Relaxed structures from a DFT study of these cases:
- cleavage on the (0001) plane of ZrB2 (P6/mmm); AlB2-type structure
- the (0001) surface of ZrB2 (P6/mmm); AlB2-type structure, cut between atomic planes 1.78 Å apart, with Zr outermost on one side and B on the other

They can include metastable forms, forms that only their symmetry keeps from distorting, and reference structures, such as a clean host or a free molecule. Many lattices were held, and may come from another functional. Learned potentials proposed many of the starting structures, and made any amorphous part.

The crystal (ZrB2), relaxed in r2SCAN with the lattice free:
{"group": "P6/mmm", "cell": {"a": 3.168, "c": 3.551}, "sites": [["B", "2d", "1/3", "2/3", 0.5], ["Zr", "1a", 0, 0, 0]]}

A slab (10 B and 5 Zr atoms), relaxed in r2SCAN with the first 3 atoms held:
15
Lattice="3.1676 0 0 1.5838 2.7433 0 0 0 28.5" pbc="T T F"
B 1.584 0.914 13.353
B 3.168 1.829 13.353
Zr 0 0 15.129
B 1.584 0.914 6.344
B 3.168 1.829 6.344
Zr 0 0 7.989
B 1.584 0.914 9.803
B 3.168 1.829 9.803
Zr 0 0 11.585
B 1.584 0.914 16.911
B 3.168 1.829 16.911
Zr 0 0 18.693
B 1.584 0.914 20.472
B 3.168 1.829 20.472
Zr 0 0 22.166

A slab (10 B and 5 Zr atoms, net moment 0.8 μB), relaxed in r2SCAN with the first 3 atoms held:
15
Lattice="3.1676 0 0 1.5838 2.7433 0 0 0 28.5" pbc="T T F"
B 1.584 0.914 13.353
B 3.167 1.828 13.353
Zr 1.584 2.743 15.129
B 1.584 0.914 6.348
B 3.167 1.828 6.348
Zr 1.584 2.743 7.993
B 1.584 0.914 9.803
B 3.167 1.828 9.803
Zr 1.584 2.743 11.584
B 1.584 0.914 16.91
B 3.167 1.828 16.91
Zr 1.584 2.743 18.691
B 1.584 0.914 20.472
B 3.167 1.828 20.472
Zr 1.584 2.743 22.162

The crystal (ZrB2), relaxed in PBEsol with the lattice free:
{"group": "P6/mmm", "cell": {"a": 3.156, "c": 3.508}, "sites": [["B", "2d", "1/3", "2/3", 0.5], ["Zr", "1a", 0, 0, 0]]}

The crystal (ZrB2), relaxed in RPBE with the lattice free:
{"group": "P6/mmm", "cell": {"a": 3.187, "c": 3.56}, "sites": [["B", "2d", "1/3", "2/3", 0.5], ["Zr", "1a", 0, 0, 0]]}
